Relaxed structures: Cmcm TiSi2(010) on I4/mmm TaNi2(001)

4 cells of TiSi2(010) on 5 of TaNi2(001), with [001] along [2-10]; the film is strained by −0.5% and −1.6% in the plane and +0.6% along its normal. The learned potential PET-MAD placed the film on the substrate, for up to three pairs of terminations. DFT then relaxed up to 6 Å on each side of the interface, with the rest of the substrate held and the rest of the film rigid, and the same atoms of each slab alone.

The interface (30 Ni, 32 Si, 15 Ta and 16 Ti atoms), relaxed in r2SCAN+rVV10:
93
Lattice="3.1348 6.2696 0 -6.2696 3.1348 0 0 0 38.4" pbc="T T F"
Ni -1.573 1.565 7.281
Ni -4.708 4.7 7.281
Ni -1.573 4.7 7.281
Ni 1.562 4.7 7.281
Ni -1.573 7.835 7.281
Ta -3.139 3.131 8.507
Ta -0.004 3.131 8.507
Ta -3.139 6.266 8.507
Ta -0.004 6.266 8.507
Ta 3.13 6.266 8.507
Ni -1.57 1.569 9.859
Ni -4.704 4.704 9.859
Ni -1.57 4.704 9.859
Ni 1.565 4.704 9.859
Ni -1.57 7.838 9.859
Ni -0.002 0.001 11.125
Ni -3.137 3.136 11.125
Ni -0.002 3.136 11.125
Ni -3.137 6.27 11.125
Ni -0.002 6.27 11.125
Ta -1.567 1.567 12.43
Ta -4.702 4.702 12.43
Ta -1.567 4.702 12.43
Ta 1.567 4.702 12.43
Ta -1.567 7.837 12.43
Ni -3.135 3.135 13.636
Ni -6.233 3.116 13.78
Ni -0.036 3.153 13.781
Ni -3.155 6.236 13.779
Ni 0.02 6.303 13.779
Ni -1.498 1.496 15.047
Ni -4.771 4.771 15.047
Ni -1.503 4.775 15.046
Ni -1.633 7.763 15.046
Ni 1.567 4.702 15.071
Ta -3.135 3.133 15.993
Ta 0.048 3.115 16.433
Ta -0.018 6.218 16.433
Ta -3.117 6.318 16.434
Ta 3.087 6.287 16.433
Ni -1.787 1.872 17.585
Ni -4.483 4.394 17.584
Ni -1.867 4.483 17.583
Ni -1.268 8.053 17.583
Ni 1.567 4.701 17.675
Si 0 1.565 18.918
Si -1.568 6.268 18.921
Si -3.135 3.133 18.959
Ti -0.742 3.891 19.767
Si 1.567 4.7 19.832
Ti -3.899 5.525 19.773
Ti 0.763 7.01 19.773
Ti -2.394 8.643 19.767
Si -1.578 2.332 21.725
Si -4.693 3.932 21.725
Si -2.338 4.687 21.726
Si -0.798 7.847 21.726
Si 0.766 3.118 21.799
Si -0.017 5.498 21.797
Si 2.368 6.282 21.799
Si -3.119 7.036 21.797
Ti -0.001 1.565 23.794
Ti -3.136 3.132 23.757
Ti 1.567 4.7 23.779
Ti -1.568 6.267 23.792
Si -0.785 3.916 24.368
Si -3.92 5.484 24.368
Si 0.783 7.051 24.368
Si -2.352 8.618 24.368
Si -1.567 2.348 25.96
Si -4.702 3.915 25.96
Si 0 5.482 25.96
Si -3.134 7.05 25.96
Ti 0.785 3.131 26.537
Ti -2.349 4.699 26.537
Ti 2.353 6.266 26.537
Ti -0.782 7.833 26.537
Si 0.002 1.565 28.541
Si -3.133 3.132 28.541
Si 1.57 4.7 28.541
Si -1.565 6.267 28.541
Si -0.781 3.916 28.551
Si -3.916 5.483 28.551
Si 0.787 7.05 28.551
Si -2.348 8.618 28.551
Ti -1.569 2.345 30.512
Ti -4.704 3.912 30.512
Ti -0.002 5.48 30.512
Ti -3.136 7.047 30.512
Si 0.782 3.129 31.131
Si -2.353 4.696 31.131
Si 2.35 6.263 31.131
Si -0.785 7.831 31.131

The strained slab of Cmcm TiSi2(010) alone (32 Si and 16 Ti atoms), relaxed in r2SCAN+rVV10:
48
Lattice="3.1348 6.2696 0 -6.2696 3.1348 0 0 0 25.6" pbc="T T F"
Si -0.004 1.563 6.95
Si 1.564 4.698 6.949
Si -3.138 3.13 6.95
Si -1.571 6.265 6.95
Ti -0.787 3.914 7.417
Ti -3.922 5.481 7.417
Ti 0.78 7.049 7.417
Ti -2.355 8.616 7.417
Si -1.571 2.346 9.395
Si 0.78 3.13 9.394
Si -4.706 3.914 9.395
Si -2.355 4.697 9.394
Si -0.003 5.481 9.395
Si 2.348 6.265 9.394
Si -3.138 7.049 9.395
Si -0.787 7.832 9.394
Ti -0.004 1.563 11.403
Ti -3.139 3.13 11.403
Ti 1.563 4.697 11.403
Ti -1.572 6.265 11.403
Si -0.788 3.914 12.009
Si -3.923 5.481 12.009
Si 0.779 7.049 12.009
Si -2.356 8.616 12.009
Si -1.571 2.345 13.602
Si -4.705 3.913 13.602
Si -0.003 5.48 13.602
Si -3.138 7.048 13.602
Ti 0.782 3.129 14.178
Ti -2.353 4.696 14.178
Ti 2.349 6.264 14.178
Ti -0.786 7.831 14.178
Si -0.001 1.563 16.183
Si -3.136 3.13 16.183
Si -0.784 3.913 16.193
Si 1.566 4.698 16.183
Si -3.919 5.481 16.193
Si -1.569 6.265 16.183
Si 0.783 7.048 16.193
Si -2.352 8.616 16.193
Ti -1.573 2.343 18.154
Ti -4.707 3.91 18.154
Ti -0.005 5.478 18.154
Ti -3.14 7.045 18.154
Si 0.779 3.127 18.773
Si -2.356 4.694 18.773
Si 2.346 6.261 18.773
Si -0.789 7.829 18.773

The interface (30 Ni, 32 Si, 15 Ta and 16 Ti atoms), relaxed in r2SCAN+rVV10:
93
Lattice="3.1348 6.2696 0 -6.2696 3.1348 0 0 0 38.4" pbc="T T F"
Ni -1.573 1.565 7.46
Ni -4.708 4.7 7.46
Ni -1.573 4.7 7.46
Ni 1.562 4.7 7.46
Ni -1.573 7.835 7.46
Ta -3.139 3.131 8.686
Ta -0.004 3.131 8.686
Ta -3.139 6.266 8.686
Ta -0.004 6.266 8.686
Ta 3.13 6.266 8.686
Ni -1.57 1.569 10.038
Ni -4.704 4.704 10.038
Ni -1.57 4.704 10.038
Ni 1.565 4.704 10.038
Ni -1.57 7.838 10.038
Ni -0.002 0.001 11.304
Ni -3.137 3.136 11.304
Ni -0.002 3.136 11.304
Ni -3.137 6.27 11.304
Ni -0.002 6.27 11.304
Ta -1.567 1.567 12.609
Ta -4.702 4.702 12.609
Ta -1.567 4.702 12.609
Ta 1.567 4.702 12.609
Ta -1.567 7.837 12.609
Ni 0 0.001 13.93
Ni 0.032 3.137 13.878
Ni -3.165 6.267 13.878
Ni -3.169 3.14 13.971
Ni 0.035 6.263 13.972
Ni -1.572 1.626 15.25
Ni -4.789 4.636 15.213
Ni -1.568 4.7 15.152
Ni 1.659 4.768 15.213
Ni -1.562 7.781 15.249
Ta 0.068 3.292 16.357
Ta -3.198 6.113 16.357
Ta 0.001 0.001 16.619
Ta -3.287 3.127 16.668
Ta 0.157 6.277 16.669
Ni -1.404 2.069 17.75
Ni -1.565 4.703 17.675
Ni -1.725 7.339 17.748
Ni 1.964 4.533 17.919
Ni -5.091 4.872 17.918
Ti -4.771 2.475 19.53
Ti 0.062 3.892 19.462
Ti -3.186 5.513 19.462
Ti 1.647 6.929 19.529
Si -2.354 3.139 19.606
Si -0.771 6.266 19.599
Si 0.767 1.603 20.146
Si -3.891 7.802 20.146
Si -3.13 1.566 21.364
Si -1.561 4.704 21.366
Si -6.264 3.135 21.692
Si -4.696 6.27 21.697
Ti -0.8 2.364 22.208
Ti -3.9 3.915 22.212
Ti 0.778 5.489 22.213
Ti -2.324 7.042 22.208
Si -1.568 0.788 24.198
Si -4.689 2.348 24.198
Si -2.342 3.135 24.202
Si -0.001 3.921 24.197
Si -5.476 4.7 24.219
Si -3.121 5.484 24.197
Si -0.78 6.271 24.202
Si -3.916 7.84 24.219
Ti -3.129 1.568 26.204
Ti -6.263 3.135 26.204
Ti -1.561 4.703 26.204
Ti -4.696 6.27 26.204
Si -0.777 2.352 26.831
Si -3.912 3.92 26.831
Si 0.79 5.487 26.831
Si -2.345 7.054 26.831
Si -1.561 0.784 28.462
Si -4.696 2.351 28.462
Si 0.006 3.919 28.462
Si -3.129 5.486 28.462
Ti -2.344 3.134 28.959
Ti -5.479 4.702 28.959
Ti -0.776 6.269 28.959
Ti -3.911 7.837 28.959
Si -3.122 1.568 30.988
Si -0.776 2.352 30.997
Si -6.257 3.135 30.988
Si -3.911 3.919 30.997
Si -1.555 4.702 30.988
Si 0.792 5.487 30.997
Si -4.69 6.27 30.988
Si -2.343 7.054 30.997

The strained slab of Cmcm TiSi2(010) alone (32 Si and 16 Ti atoms), relaxed in r2SCAN+rVV10:
48
Lattice="3.1348 6.2696 0 -6.2696 3.1348 0 0 0 25.6" pbc="T T F"
Si -2.34 3.137 6.753
Si -3.907 7.839 6.753
Ti -1.558 0.785 7.017
Ti -4.691 2.354 7.017
Ti 0.011 3.921 7.017
Ti -3.125 5.487 7.017
Si -5.477 4.704 7.438
Si -0.775 6.272 7.438
Si -3.064 1.691 8.908
Si -1.619 4.582 8.908
Si -4.632 6.393 8.908
Si -3.186 9.284 8.907
Ti -0.69 2.31 9.689
Ti -3.993 3.962 9.689
Ti 0.709 5.529 9.689
Ti -2.257 7.013 9.689
Si -1.558 0.785 11.666
Si -4.693 2.352 11.666
Si -2.342 3.136 11.68
Si 0.009 3.92 11.666
Si -5.477 4.703 11.7
Si -3.126 5.487 11.666
Si -0.774 6.271 11.7
Si -3.909 7.838 11.68
Ti -3.126 1.568 13.686
Ti -6.26 3.136 13.686
Ti -1.558 4.703 13.686
Ti -4.693 6.271 13.686
Si -0.774 2.352 14.313
Si -3.909 3.92 14.313
Si 0.793 5.487 14.313
Si -2.342 7.055 14.313
Si -1.558 0.784 15.944
Si -4.693 2.352 15.944
Si 0.009 3.919 15.944
Si -3.126 5.486 15.944
Ti -2.341 3.135 16.441
Ti -5.476 4.702 16.441
Ti -0.773 6.269 16.441
Ti -3.908 7.837 16.441
Si -3.119 1.568 18.471
Si -0.773 2.352 18.479
Si -6.254 3.135 18.471
Si -3.908 3.92 18.479
Si -1.552 4.703 18.471
Si 0.795 5.487 18.479
Si -4.687 6.27 18.471
Si -2.34 7.054 18.479

The interface (30 Ni, 32 Si, 15 Ta and 16 Ti atoms), relaxed in r2SCAN+rVV10:
93
Lattice="3.1348 6.2696 0 -6.2696 3.1348 0 0 0 38.4" pbc="T T F"
Ni -1.573 1.565 7.513
Ni -4.708 4.7 7.513
Ni -1.573 4.7 7.513
Ni 1.562 4.7 7.513
Ni -1.573 7.835 7.513
Ta -3.139 3.131 8.739
Ta -0.004 3.131 8.739
Ta -3.139 6.266 8.739
Ta -0.004 6.266 8.739
Ta 3.13 6.266 8.739
Ni -1.57 1.569 10.092
Ni -4.704 4.704 10.092
Ni -1.57 4.704 10.092
Ni 1.565 4.704 10.092
Ni -1.57 7.838 10.092
Ni -0.002 0.001 11.357
Ni -3.137 3.136 11.357
Ni -0.002 3.136 11.357
Ni -3.137 6.27 11.357
Ni -0.002 6.27 11.357
Ta -1.567 1.567 12.663
Ta -4.702 4.702 12.663
Ta -1.567 4.702 12.663
Ta 1.567 4.702 12.663
Ta -1.567 7.837 12.663
Ni -0.015 3.125 13.906
Ni -6.249 3.127 14.008
Ni -3.105 3.119 13.96
Ni -0.002 6.267 13.982
Ni -3.165 6.33 14.059
Ni -1.555 4.807 15.248
Ni -1.638 1.489 15.254
Ni -4.627 4.676 15.252
Ni 1.501 4.725 15.309
Ni -1.515 7.816 15.33
Ta 0.013 3.029 16.302
Ta -3.077 3.239 16.453
Ta -3.2 9.265 16.543
Ta -0.033 6.309 16.642
Ta -3.051 6.296 16.924
Ni -1.4 4.463 17.733
Ni -4.952 4.677 17.838
Ni -1.381 1.576 17.854
Ni -1.394 8.275 17.916
Ni 1.055 4.401 18.06
Si -3.125 4.406 19.298
Si -0.15 2.739 19.383
Si 1.538 6.069 19.484
Si -2.701 2.009 19.595
Si -5.526 3.362 19.571
Si -0.661 5.073 19.706
Si -4.043 6.622 19.674
Si -1.797 7.213 19.755
Ti -1.694 3.531 21.555
Ti -4.819 5.072 21.571
Ti -0.106 6.652 21.629
Ti -3.251 8.26 21.65
Si -0.903 1.201 22.224
Si -4.029 2.739 22.235
Si 0.673 4.296 22.224
Si -2.478 5.88 22.259
Si -0.116 2.749 23.823
Si -3.255 4.307 23.828
Si 1.45 5.88 23.813
Si -1.678 7.452 23.838
Ti -2.466 1.963 24.388
Ti -5.601 3.531 24.388
Ti -0.899 5.098 24.388
Ti -4.034 6.665 24.388
Si -0.899 1.179 26.374
Si -4.034 2.747 26.374
Si -1.682 3.53 26.378
Si 0.669 4.314 26.374
Si -4.817 5.098 26.378
Si -2.466 5.881 26.374
Si -0.115 6.665 26.378
Si -3.249 8.233 26.378
Ti -0.116 2.745 28.331
Ti -3.251 4.312 28.331
Ti 1.452 5.88 28.331
Ti -1.683 7.447 28.331
Si -2.467 1.963 29.039
Si -5.602 3.53 29.039
Si -0.9 5.098 29.039
Si -4.035 6.665 29.039
Si -1.684 3.533 30.795
Si -4.819 5.1 30.795
Si -0.117 6.668 30.795
Si -3.252 8.235 30.795
Ti -0.9 1.18 30.958
Ti -4.035 2.748 30.958
Ti 0.667 4.315 30.958
Ti -2.468 5.883 30.958

The strained slab of Cmcm TiSi2(010) alone (32 Si and 16 Ti atoms), relaxed in r2SCAN+rVV10:
48
Lattice="3.1348 6.2696 0 -6.2696 3.1348 0 0 0 25.6" pbc="T T F"
Si -2.457 1.97 7.004
Si -0.106 2.753 7.044
Si -5.592 3.537 7.004
Si -3.241 4.32 7.044
Si -0.89 5.104 7.004
Si 1.461 5.888 7.044
Si -4.024 6.672 7.003
Si -1.674 7.455 7.044
Ti -1.674 3.537 9.184
Ti -4.809 5.104 9.184
Ti -0.106 6.671 9.184
Ti -3.241 8.239 9.184
Si -0.89 1.185 9.629
Si -4.025 2.753 9.63
Si 0.677 4.32 9.629
Si -2.458 5.888 9.63
Si -0.106 2.753 11.269
Si -3.241 4.32 11.27
Si 1.461 5.888 11.269
Si -1.674 7.455 11.27
Ti -2.457 1.969 11.91
Ti -5.592 3.537 11.91
Ti -0.89 5.104 11.91
Ti -4.025 6.671 11.91
Si -0.89 1.185 13.896
Si -4.025 2.752 13.896
Si -1.673 3.536 13.9
Si 0.677 4.32 13.896
Si -4.808 5.104 13.9
Si -2.457 5.887 13.896
Si -0.106 6.671 13.9
Si -3.241 8.239 13.9
Ti -0.107 2.751 15.853
Ti -3.242 4.318 15.853
Ti 1.46 5.885 15.853
Ti -1.674 7.453 15.853
Si -2.459 1.969 16.561
Si -5.593 3.536 16.561
Si -0.891 5.104 16.561
Si -4.026 6.671 16.561
Si -1.675 3.539 18.317
Si -4.81 5.106 18.317
Si -0.108 6.673 18.317
Si -3.243 8.241 18.317
Ti -0.891 1.186 18.48
Ti -4.026 2.754 18.48
Ti 0.676 4.321 18.48
Ti -2.459 5.888 18.48
